Relaxed structures from a DFT study of F on O's site in amorphous In-Ga-Zn oxide (In:Ga:Zn = 5:1:3)

They can include metastable forms and reference structures, such as a clean host or a free molecule. Learned potentials proposed many of the starting structures, and made any amorphous part.

A periodic cell (FGa8In40O95Zn24, charge +1), relaxed in r2SCAN:
168
Lattice="13.0195 0 0 0 13.0195 0 0 0 13.0195" pbc="T T T"
O 5.547 0.546 0.06
O 10.849 10.447 0.095
O 0.554 8.431 0.175
In 1.233 1.024 0.259
In 2.753 8.921 0.313
O 9.554 2.315 0.549
O 12.169 0.527 0.613
O 11.137 7.176 0.639
In 8.975 7.282 0.582
O 6.975 7.955 0.615
In 3.908 12.337 0.608
In 7.896 3.701 0.746
In 11.611 2.773 0.757
O 3.983 5.13 0.766
In 2.141 4.085 0.93
Ga 6.279 9.625 0.914
O 2.488 10.884 0.868
O 5.891 3.132 1.147
In 5.172 6.904 1.058
O 0.595 2.733 1.434
In 11.834 9.069 1.422
Zn 9.091 0.626 1.483
Zn 9.372 10.778 1.501
O 4.721 8.971 1.686
O 7.399 10.914 1.67
Zn 5.737 1.228 1.94
O 2.373 0.614 2.015
F 0.526 5.715 1.97
O 9.656 8.927 2.03
Zn 12.097 12.678 2.36
O 11.061 3.871 2.485
O 2.165 8.606 2.532
O 10.127 12.34 2.546
Zn 1.635 10.669 2.565
O 12.72 10.813 2.571
O 4.853 12.501 2.616
O 7.559 0.675 2.676
In 4.732 4.103 2.676
O 8.846 6.269 2.677
O 7.917 3.885 2.803
O 5.583 5.98 2.83
O 2.691 3.615 2.89
Ga 1.579 2.007 3.247
Ga 9.598 4.51 3.416
O 12.027 8.341 3.475
In 6.579 11.706 3.488
O 0.072 0.821 3.555
O 5.399 2.28 3.585
In 3.919 9.134 3.621
In 12.515 4.818 3.651
Zn 7.232 5.829 3.672
In 10.014 7.69 3.695
Zn 0.957 7.79 3.709
Zn 3.259 12.756 3.778
In 7.512 2.203 4.091
O 2.704 10.916 4.188
O 0.616 3.306 4.449
O 10.773 5.73 4.394
O 5.683 10.051 4.368
Zn 9.59 12.261 4.388
In 12.318 10.234 4.596
O 2.756 1.345 4.788
O 0.826 6.199 4.791
O 9.158 3.341 4.912
O 4.18 4.428 5
In 2.162 4.561 5.065
O 4.266 7.645 5.103
O 7.77 12.404 5.11
Ga 12.792 0.607 5.311
O 10.391 10.68 5.27
O 0.855 9.088 5.426
O 10.874 0.578 5.53
In 4.59 2.368 5.507
O 9.12 7.915 5.544
O 6.933 5.587 5.565
O 0.12 11.857 5.775
Zn 4.976 5.979 5.909
O 6.659 2.393 5.97
Zn 10.331 2.349 6.081
In 5.322 9.066 6.209
Zn 10.709 5.759 6.311
Zn 0.492 7.468 6.429
In 1.936 10.679 6.389
O 0.412 1.619 6.733
O 11.434 3.932 6.662
In 7.761 3.966 6.732
Zn 7.933 6.901 6.738
O 3.264 12.271 6.763
Ga 7.329 12.105 6.889
In 10.185 8.889 6.979
In 10.899 12.02 6.991
O 1.45 4.468 7.073
O 11.647 7.234 7.174
In 2.333 0.962 7.262
Ga 0.028 3.353 7.294
O 3.572 9.599 7.306
O 6.283 10.633 7.265
O 3.801 2.39 7.408
O 9.123 5.422 7.431
O 6.402 7.786 7.451
O 11.639 10.116 7.569
O 9.215 2.506 7.681
O 6.339 0.308 7.831
O 4.491 5.464 7.828
O 8.94 11.848 7.816
Zn 4.511 11.354 7.923
O 1.281 7.553 8.194
Zn 7.64 1.645 8.403
O 8.888 8.485 8.564
O 11.987 12.731 8.566
O 6.81 3.503 8.688
In 10.348 4.048 8.701
In 2.132 5.602 8.694
Zn 7.046 9.381 8.694
O 1.463 10.624 8.698
In 4.688 3.579 8.915
O 12.329 3.147 9.037
In 5.399 6.884 9.152
In 12.289 7.19 9.227
In 2.813 8.85 9.199
O 1.719 0.683 9.307
In 12.406 10.81 9.332
O 5.103 8.92 9.596
Zn 5.687 0.237 9.689
Ga 8.672 11.809 9.707
In 12.59 1.204 9.807
O 4.372 11.786 9.829
O 2.788 3.976 9.941
O 0.356 5.626 9.912
O 10.457 6.087 9.887
O 7.327 6.373 9.875
O 3.353 6.841 9.887
Ga 8.95 7.256 9.945
O 7.893 0.483 10.062
O 7.31 10.684 10.126
O 4.739 1.825 10.285
O 12.097 8.909 10.412
O 10.275 11.205 10.421
In 2.248 11.775 10.385
O 9.383 3.596 10.488
In 7.373 4.433 10.58
In 2.633 1.978 10.725
Zn 5.454 10.36 10.802
Zn 0.246 4.061 10.983
O 5.263 4.588 10.983
O 10.96 1.057 11.11
O 2.377 9.699 11.157
O 0.078 11.566 11.226
O 0.602 2.17 11.446
Zn 10.326 9.497 11.368
In 9.012 1.618 11.469
Zn 10.211 5.023 11.634
In 3.489 5.614 11.635
O 9.171 8.057 11.585
Zn 0.461 9.627 11.67
O 7.288 2.777 11.909
O 2.629 0.049 12.008
In 11.186 12.289 12.135
In 5.188 2.594 12.261
O 11.85 4.442 12.433
O 1.489 5.28 12.366
O 3.958 7.5 12.505
O 3.107 2.643 12.703
O 8.56 5.353 12.67
O 5.578 10.831 12.675
O 8.84 12.751 12.748
Zn 7 12.24 12.85
In 12.856 6.351 12.988

A periodic cell (FGa8In40O95Zn24, charge +1), relaxed in HSE06:
168
Lattice="13.0195 0 0 0 13.0195 0 0 0 13.0195" pbc="T T T"
In 12.864 6.351 0.002
O 5.515 0.543 0.077
O 10.847 10.45 0.1
In 1.193 1.022 0.242
O 0.558 8.433 0.185
In 2.756 8.92 0.319
O 9.564 2.327 0.546
O 12.156 0.523 0.608
O 11.146 7.195 0.623
In 8.984 7.283 0.584
O 6.984 7.943 0.635
In 7.901 3.703 0.728
O 3.986 5.133 0.745
In 3.857 12.399 0.652
In 11.605 2.797 0.773
In 2.153 4.059 0.898
Ga 6.287 9.617 0.921
O 2.533 10.87 0.882
O 5.904 3.135 1.123
In 5.175 6.907 1.057
O 0.589 2.733 1.395
In 11.831 9.075 1.421
Zn 9.088 0.633 1.491
Zn 9.374 10.778 1.524
O 4.737 8.953 1.698
O 7.397 10.9 1.706
Zn 5.752 1.236 1.948
O 2.363 0.599 1.973
F 0.516 5.726 1.991
O 9.667 8.921 2.035
Zn 12.104 12.689 2.366
O 11.077 3.881 2.499
O 2.174 8.6 2.542
In 4.721 4.105 2.633
Zn 1.64 10.653 2.561
O 12.725 10.816 2.576
O 10.13 12.348 2.555
O 4.861 12.52 2.643
O 7.566 0.702 2.701
O 8.863 6.283 2.703
O 2.705 3.585 2.837
O 7.937 3.908 2.776
O 5.576 5.963 2.81
Ga 1.614 2.002 3.243
Ga 9.61 4.53 3.411
O 12.027 8.359 3.468
In 6.568 11.695 3.499
O 0.098 0.828 3.564
O 5.402 2.328 3.57
In 3.924 9.127 3.617
In 12.524 4.822 3.664
Zn 7.223 5.828 3.654
In 10.029 7.698 3.702
Zn 0.952 7.801 3.724
Zn 3.273 12.735 3.812
In 7.5 2.258 4.067
O 2.704 10.9 4.192
O 0.65 3.327 4.425
O 10.795 5.738 4.396
O 5.662 10.055 4.379
Zn 9.593 12.258 4.398
In 12.322 10.246 4.591
O 2.786 1.351 4.758
O 0.828 6.206 4.809
O 9.154 3.357 4.893
O 4.139 4.44 4.997
In 2.143 4.578 5.106
O 4.27 7.654 5.101
O 7.766 12.352 5.106
Ga 12.808 0.603 5.318
O 10.419 10.696 5.277
O 0.834 9.099 5.443
O 10.895 0.583 5.549
In 4.583 2.397 5.483
O 6.935 5.585 5.557
O 9.162 7.921 5.555
O 0.132 11.854 5.771
O 6.648 2.42 5.937
Zn 4.977 5.976 5.9
Zn 10.322 2.361 6.064
In 5.303 9.069 6.211
Zn 10.713 5.757 6.316
In 1.927 10.68 6.391
Zn 0.495 7.479 6.454
O 0.45 1.63 6.719
O 11.44 3.929 6.663
In 7.752 3.967 6.727
Zn 7.934 6.906 6.713
O 3.235 12.272 6.768
Ga 7.326 12.091 6.886
In 10.2 8.868 7.013
In 10.898 12.021 6.998
O 1.435 4.472 7.099
O 11.653 7.228 7.204
In 2.346 0.966 7.294
Ga 0.022 3.344 7.31
O 3.553 9.594 7.304
O 6.264 10.633 7.256
O 3.81 2.387 7.389
O 9.117 5.41 7.422
O 6.397 7.789 7.434
O 11.611 10.128 7.593
O 9.202 2.521 7.662
O 6.355 0.308 7.822
O 4.508 5.46 7.832
O 8.941 11.859 7.81
Zn 4.488 11.338 7.919
O 1.287 7.544 8.221
Zn 7.65 1.642 8.41
O 8.88 8.461 8.563
O 11.994 12.728 8.567
O 6.794 3.497 8.675
In 10.331 4.038 8.691
In 2.118 5.596 8.721
Zn 7.044 9.381 8.675
O 1.464 10.622 8.712
In 4.676 3.577 8.907
O 12.296 3.123 9.029
In 5.401 6.884 9.132
In 12.284 7.174 9.245
In 2.814 8.842 9.205
O 1.719 0.683 9.317
In 12.415 10.813 9.332
O 5.091 8.905 9.587
Zn 5.659 0.237 9.655
Ga 8.675 11.816 9.701
In 12.579 1.201 9.81
O 4.358 11.778 9.823
O 2.788 3.962 9.927
O 0.342 5.607 9.905
O 10.447 6.082 9.88
O 7.314 6.359 9.883
O 3.363 6.825 9.889
Ga 8.937 7.242 9.952
O 7.919 0.492 10.058
O 7.306 10.695 10.088
O 4.73 1.824 10.278
O 12.099 8.902 10.398
O 10.265 11.206 10.43
In 2.245 11.765 10.396
O 9.37 3.596 10.475
In 7.356 4.41 10.551
In 2.63 1.975 10.726
Zn 5.466 10.355 10.792
Zn 0.241 4.065 11.009
O 5.258 4.569 10.983
O 10.954 1.034 11.106
O 2.375 9.692 11.152
O 0.067 11.55 11.225
O 0.601 2.169 11.43
Zn 10.33 9.493 11.368
In 9.018 1.612 11.476
Zn 10.204 5.019 11.626
In 3.504 5.62 11.641
O 9.17 8.05 11.584
Zn 0.463 9.606 11.659
O 7.296 2.779 11.899
O 2.593 0.045 12.012
In 11.185 12.278 12.132
In 5.197 2.589 12.249
O 11.847 4.457 12.447
O 1.492 5.293 12.375
O 3.948 7.499 12.524
O 3.124 2.644 12.677
O 8.582 5.356 12.697
O 5.621 10.804 12.667
O 8.815 12.77 12.761
Zn 6.979 12.238 12.867

A periodic cell (FGa8In40O95Zn24, charge -1), relaxed in r2SCAN:
168
Lattice="13.0195 0 0 0 13.0195 0 0 0 13.0195" pbc="T T T"
O 10.787 10.502 0.1
O 5.48 0.493 0.19
In 1.212 1.069 0.175
O 0.505 8.441 0.239
O 4.259 4.893 0.391
O 9.48 2.325 0.506
O 11.073 7.261 0.523
In 2.638 8.793 0.539
O 12.116 0.565 0.574
In 12.833 6.167 0.603
In 8.946 7.312 0.558
O 6.929 7.917 0.552
In 11.582 2.735 0.74
In 3.82 12.325 0.66
In 7.867 3.737 0.782
Ga 6.219 9.572 0.915
O 2.54 10.778 0.913
In 2.306 4.037 0.963
In 5.15 6.799 1
O 0.615 2.757 1.343
O 5.951 3.013 1.294
In 11.812 9.125 1.386
Zn 9.007 0.653 1.465
Zn 9.325 10.795 1.521
O 7.337 10.879 1.69
O 4.738 8.871 1.753
O 2.113 0.247 1.933
O 9.615 8.954 2.04
Zn 5.651 1.189 2.11
Zn 12.038 12.77 2.342
O 3.119 2.794 2.43
O 11.057 3.648 2.549
O 12.72 10.926 2.543
Zn 1.624 11.343 2.511
O 10.084 12.382 2.531
O 8.862 6.25 2.632
O 2.195 8.389 2.586
O 7.544 0.633 2.738
O 5.636 5.872 2.746
O 7.984 3.852 2.848
In 4.722 4.041 2.793
F 2.637 5.392 2.771
O 4.771 12.52 2.8
Ga 1.668 1.913 3.227
In 12.668 4.936 3.196
O 11.995 8.434 3.442
Ga 9.681 4.447 3.451
In 6.553 11.673 3.514
O 0.059 0.88 3.557
Zn 7.273 5.762 3.641
In 3.821 9.124 3.634
In 10.034 7.652 3.654
Zn 0.882 7.823 3.74
O 5.503 2.267 3.761
O 0.85 3.466 4.12
In 7.571 2.168 4.166
O 2.593 10.881 4.201
O 10.868 5.703 4.291
Zn 3.458 12.607 4.314
O 5.556 10.092 4.426
Zn 9.568 12.272 4.378
In 12.334 10.311 4.536
O 2.772 1.32 4.867
O 0.719 6.301 4.895
O 9.174 3.344 4.973
O 4.142 4.389 4.972
In 2.144 4.803 4.996
O 4.234 7.62 5.122
O 7.758 12.368 5.131
Ga 12.756 0.642 5.301
O 10.404 10.721 5.259
O 10.848 0.598 5.53
O 6.93 5.583 5.543
O 9.146 7.903 5.513
O 0.78 9.135 5.461
In 4.631 2.4 5.616
O 0.111 11.909 5.78
Zn 4.977 5.966 5.898
O 6.732 2.368 6.091
Zn 10.359 2.366 6.141
Zn 10.804 5.756 6.212
In 5.289 9.026 6.236
In 1.88 10.669 6.435
Zn 0.436 7.511 6.463
O 11.453 3.952 6.643
O 3.307 12.282 6.612
O 0.417 1.689 6.664
In 7.809 4.01 6.745
Zn 7.946 6.917 6.736
Ga 7.323 12.074 6.908
O 1.5 4.444 7.023
In 10.217 8.87 6.953
In 10.888 12.032 6.989
In 2.318 0.971 7.194
O 11.624 7.225 7.226
Ga 0.039 3.404 7.301
O 3.567 9.641 7.329
O 6.292 10.591 7.264
O 9.193 5.459 7.375
O 3.842 2.333 7.501
O 6.381 7.737 7.458
O 11.617 10.143 7.579
O 9.232 2.522 7.727
O 6.274 0.254 7.828
O 4.407 5.482 7.768
O 8.934 11.912 7.833
Zn 4.543 11.419 7.878
O 1.257 7.593 8.205
Zn 7.573 1.663 8.306
O 8.9 8.542 8.533
In 2.163 5.615 8.619
O 1.429 10.687 8.636
O 11.982 12.754 8.561
O 6.824 3.529 8.677
In 10.352 4.097 8.716
Zn 7.025 9.347 8.721
In 4.712 3.641 8.929
O 12.28 3.139 8.988
O 1.722 0.689 9.24
In 5.405 6.809 9.22
In 2.815 8.861 9.193
In 12.336 7.169 9.288
In 12.386 10.828 9.344
O 5.143 8.88 9.621
Zn 5.687 0.291 9.729
O 7.457 6.387 9.74
Ga 8.64 11.846 9.72
In 12.542 1.246 9.796
O 0.384 5.526 9.805
O 4.368 11.82 9.788
O 10.496 6.108 9.91
O 3.289 6.89 9.854
Ga 9.013 7.306 9.91
O 7.839 0.53 10.04
O 2.807 4.011 9.962
O 7.274 10.724 10.108
O 4.786 1.91 10.365
O 12.096 8.929 10.41
O 10.244 11.224 10.419
In 2.229 11.772 10.359
O 9.366 3.641 10.512
In 2.64 1.98 10.642
In 7.371 4.507 10.578
O 5.292 5.032 10.6
Zn 5.421 10.37 10.792
O 10.887 1.077 11.083
Zn 0.296 4.174 11.144
O 2.349 9.727 11.083
O 0.047 11.562 11.235
O 0.594 2.199 11.375
Zn 10.341 9.508 11.383
In 8.932 1.677 11.455
In 3.408 5.637 11.563
O 9.123 8.116 11.552
Zn 10.221 5.076 11.669
Zn 0.489 9.573 11.683
O 7.164 2.88 11.913
O 2.611 0.018 11.971
In 11.149 12.317 12.11
In 5.127 2.526 12.449
O 11.814 4.442 12.499
O 1.465 5.289 12.504
O 3.048 2.542 12.63
O 3.815 7.461 12.585
O 8.519 5.37 12.661
O 5.555 10.796 12.676
O 8.746 12.783 12.733
Zn 6.941 12.199 12.894

A periodic cell (FGa8In40O95Zn24, charge -1), relaxed in HSE06:
168
Lattice="13.0195 0 0 0 13.0195 0 0 0 13.0195" pbc="T T T"
O 10.796 10.503 0.106
O 5.455 0.47 0.208
In 1.192 1.075 0.166
O 0.513 8.461 0.253
O 4.227 4.935 0.425
O 9.48 2.33 0.499
O 11.084 7.267 0.527
O 12.11 0.57 0.569
In 12.82 6.15 0.615
In 8.959 7.304 0.561
O 6.943 7.905 0.577
In 2.63 8.776 0.587
In 11.571 2.744 0.744
In 3.78 12.355 0.682
In 7.858 3.728 0.757
In 2.293 4.031 0.941
Ga 6.234 9.562 0.931
O 2.585 10.76 0.936
In 5.15 6.817 1.01
O 0.603 2.764 1.304
O 5.939 3.017 1.252
In 11.813 9.122 1.385
Zn 9.001 0.657 1.474
Zn 9.335 10.792 1.541
O 7.339 10.869 1.725
O 4.763 8.861 1.782
O 2.106 0.244 1.905
O 9.628 8.945 2.043
Zn 5.651 1.197 2.121
Zn 12.045 12.776 2.342
O 3.099 2.799 2.41
O 11.056 3.658 2.543
Zn 1.634 11.331 2.517
O 10.085 12.391 2.537
O 2.211 8.393 2.617
O 12.726 10.932 2.554
In 4.692 4.058 2.745
O 5.624 5.867 2.738
O 8.876 6.262 2.662
O 7.544 0.663 2.761
O 7.991 3.877 2.811
F 2.588 5.383 2.755
O 4.781 12.536 2.833
Ga 1.683 1.915 3.246
In 12.668 4.932 3.191
Ga 9.684 4.476 3.431
O 11.998 8.451 3.436
In 6.544 11.667 3.528
O 0.084 0.876 3.57
Zn 7.26 5.767 3.628
In 3.834 9.127 3.648
O 5.49 2.331 3.732
In 10.052 7.66 3.66
Zn 0.877 7.828 3.752
In 7.55 2.233 4.13
O 0.847 3.473 4.112
O 2.598 10.875 4.212
O 10.887 5.712 4.285
O 5.547 10.099 4.447
Zn 9.574 12.273 4.387
Zn 3.47 12.594 4.35
In 12.339 10.321 4.536
O 2.796 1.33 4.86
O 9.164 3.368 4.945
O 0.727 6.308 4.909
O 4.108 4.412 4.959
In 2.119 4.8 5.009
O 4.245 7.637 5.132
O 7.76 12.312 5.128
Ga 12.767 0.638 5.313
O 10.433 10.74 5.263
O 10.867 0.605 5.549
O 6.93 5.584 5.54
O 9.187 7.91 5.523
O 0.762 9.149 5.481
In 4.624 2.442 5.586
O 0.12 11.908 5.781
Zn 4.973 5.968 5.894
O 6.716 2.401 6.044
Zn 10.348 2.385 6.109
Zn 10.808 5.751 6.211
In 5.282 9.029 6.251
In 1.869 10.674 6.445
Zn 0.447 7.517 6.479
O 11.458 3.949 6.64
O 3.289 12.285 6.618
O 0.449 1.694 6.658
In 7.801 4.009 6.735
Zn 7.948 6.919 6.712
Ga 7.326 12.061 6.907
O 1.488 4.45 7.036
In 10.233 8.845 6.99
In 10.887 12.033 6.996
In 2.339 0.985 7.205
O 11.635 7.216 7.246
Ga 0.035 3.397 7.305
O 3.552 9.636 7.334
O 6.278 10.595 7.267
O 9.187 5.445 7.365
O 3.854 2.346 7.475
O 6.383 7.737 7.451
O 11.586 10.152 7.603
O 9.219 2.539 7.699
O 6.305 0.267 7.815
O 4.412 5.484 7.777
O 8.937 11.917 7.83
Zn 4.524 11.398 7.879
O 1.266 7.581 8.225
Zn 7.595 1.664 8.324
O 8.901 8.514 8.539
In 2.157 5.606 8.637
O 1.423 10.703 8.627
O 11.981 12.75 8.567
O 6.808 3.525 8.662
In 10.338 4.087 8.701
Zn 7.026 9.337 8.713
In 4.701 3.642 8.923
O 12.249 3.115 8.97
O 1.738 0.696 9.239
In 5.405 6.798 9.217
In 2.818 8.847 9.194
In 12.337 7.152 9.297
In 12.399 10.827 9.341
O 5.14 8.856 9.616
Zn 5.677 0.284 9.692
Ga 8.646 11.844 9.715
In 12.531 1.244 9.796
O 0.372 5.507 9.792
O 7.448 6.372 9.76
O 4.366 11.811 9.785
O 10.492 6.094 9.899
O 3.29 6.877 9.864
Ga 9.007 7.285 9.92
O 7.861 0.53 10.04
O 2.812 4.003 9.954
O 7.275 10.726 10.081
In 2.232 11.777 10.349
O 4.778 1.898 10.351
O 12.11 8.919 10.396
O 10.237 11.222 10.432
O 9.35 3.628 10.492
In 7.355 4.48 10.55
In 2.636 1.986 10.641
O 5.285 5.024 10.599
Zn 5.433 10.353 10.786
O 2.348 9.742 11.043
O 10.886 1.056 11.084
Zn 0.298 4.18 11.161
O 0.04 11.552 11.227
O 0.595 2.195 11.357
Zn 10.354 9.501 11.384
In 8.94 1.663 11.462
In 3.42 5.653 11.581
O 9.14 8.1 11.556
Zn 10.209 5.055 11.655
Zn 0.505 9.563 11.673
O 7.166 2.869 11.894
O 2.585 0.016 11.974
In 11.163 12.304 12.105
In 5.139 2.47 12.426
O 11.805 4.44 12.5
O 1.463 5.3 12.501
O 3.069 2.556 12.609
O 3.808 7.48 12.606
O 8.535 5.363 12.683
O 5.6 10.76 12.671
O 8.725 12.796 12.747
Zn 6.933 12.182 12.915
